Relaxed surfaces of NiGaGe (F-43m)

Miller indices refer to the conventional cell with roughly a = 5.6 Å. A slab's termination, or an adsorbate's site, needn't be the most stable one. Unless it was free, the lattice is the bulk crystal's, which may come from another functional.

A (111) slab (5 Ga, 5 Ge and 5 Ni atoms), relaxed in r2SCAN with the first 5 atoms held:
15
Lattice="3.9767 0 0 -1.9884 3.4439 0 0 0 28.5913" pbc="T T F"
Ge 1.988 1.148 11.86
Ga 0 2.296 13.484
Ni 1.988 1.148 14.296
Ge 0 0 15.107
Ga 1.988 1.148 16.731
Ga 1.988 1.148 7.058
Ni 0 0 7.84
Ge 0 2.296 8.574
Ga 0 0 10.249
Ni 0 2.296 11.064
Ni 0 0 17.533
Ge 0 2.296 18.399
Ga 0 0 20.007
Ni 0 2.296 20.819
Ge 1.988 1.148 21.535

A (110) slab (8 Ga, 8 Ge and 8 Ni atoms), relaxed in r2SCAN:
24
Lattice="3.9767 0 0 0 5.6239 0 0 0 27.8985" pbc="T T F"
Ga 1.988 1.435 6.967
Ge 1.988 4.214 6.985
Ni 0 5.594 7.023
Ge 0 1.407 8.938
Ni 1.988 2.823 9.018
Ga 0 4.213 8.956
Ni 0 0 10.97
Ga 1.988 1.392 10.965
Ge 1.988 4.23 10.972
Ni 1.988 2.812 12.946
Ge 0 1.401 12.956
Ga 0 4.222 12.96
Ga 1.988 1.41 14.938
Ge 1.988 4.213 14.943
Ni 0 0 14.953
Ge 0 1.418 16.926
Ni 1.988 2.812 16.928
Ga 0 4.204 16.934
Ni 0 0.011 18.881
Ga 1.988 1.401 18.943
Ge 1.988 4.219 18.96
Ge 0 1.402 20.913
Ni 1.988 2.782 20.876
Ga 0 4.247 20.931

A (331) slab (10 Ga, 10 Ge and 10 Ni atoms), relaxed in r2SCAN with the first 12 atoms held:
30
Lattice="3.9767 0 0 1.9884 8.667 0 0 0 26.237" pbc="T T F"
Ga 1.988 2.281 10.861
Ni 3.977 0.912 11.183
Ge 3.977 8.211 11.506
Ga 3.977 5.474 12.151
Ni 1.988 4.105 12.473
Ge 3.977 2.737 12.796
Ga 0 0 13.441
Ni 3.977 7.299 13.764
Ge 1.988 5.93 14.086
Ga 1.988 3.193 14.731
Ni 3.977 1.825 15.054
Ge 1.988 0.456 15.376
Ga 1.988 1.284 7.134
Ni 1.988 8.569 7.397
Ge 3.977 7.219 7.633
Ga 3.977 4.583 8.183
Ni 1.988 3.214 8.618
Ge 3.977 1.845 8.865
Ga 1.988 7.717 9.584
Ni 3.977 6.381 9.946
Ge 1.988 5.02 10.183
Ga 3.977 6.406 16.067
Ni 1.988 5.035 16.278
Ge 3.977 3.687 16.667
Ga 3.977 0.895 17.331
Ni 3.977 8.2 17.672
Ge 1.988 6.831 17.992
Ga 1.988 4.197 18.595
Ni 3.977 2.766 18.836
Ge 1.988 1.461 19.128

A (100) slab (12 Ga, 12 Ge and 12 Ni atoms), relaxed in r2SCAN:
36
Lattice="5.6239 0 0 0 5.6239 0 0 0 30.8517" pbc="T T F"
Ni 0 0 7.356
Ge 4.175 1.449 8.374
Ga 1.505 1.505 8.376
Ga 4.118 4.118 8.376
Ge 1.449 4.175 8.374
Ni 2.812 0 9.818
Ni 0 2.812 9.818
Ge 1.406 1.406 11.188
Ga 4.221 1.403 11.17
Ga 1.403 4.221 11.17
Ge 4.218 4.218 11.188
Ni 0 0 12.61
Ni 2.812 2.812 12.596
Ga 1.408 1.408 14.025
Ge 4.218 1.406 14.029
Ge 1.406 4.218 14.029
Ga 4.216 4.216 14.025
Ni 2.812 0 15.426
Ni 0 2.812 15.426
Ge 1.406 1.406 16.823
Ga 4.22 1.404 16.826
Ga 1.404 4.22 16.826
Ge 4.218 4.218 16.823
Ni 2.812 2.812 18.242
Ni 0 0 18.256
Ga 1.409 1.409 19.682
Ge 4.218 1.406 19.664
Ge 1.406 4.218 19.664
Ga 4.215 4.215 19.682
Ni 2.812 0 21.033
Ni 0 2.812 21.033
Ga 4.317 1.307 22.476
Ge 1.363 1.363 22.478
Ga 1.307 4.317 22.476
Ge 4.261 4.261 22.478
Ni 2.812 2.812 23.496
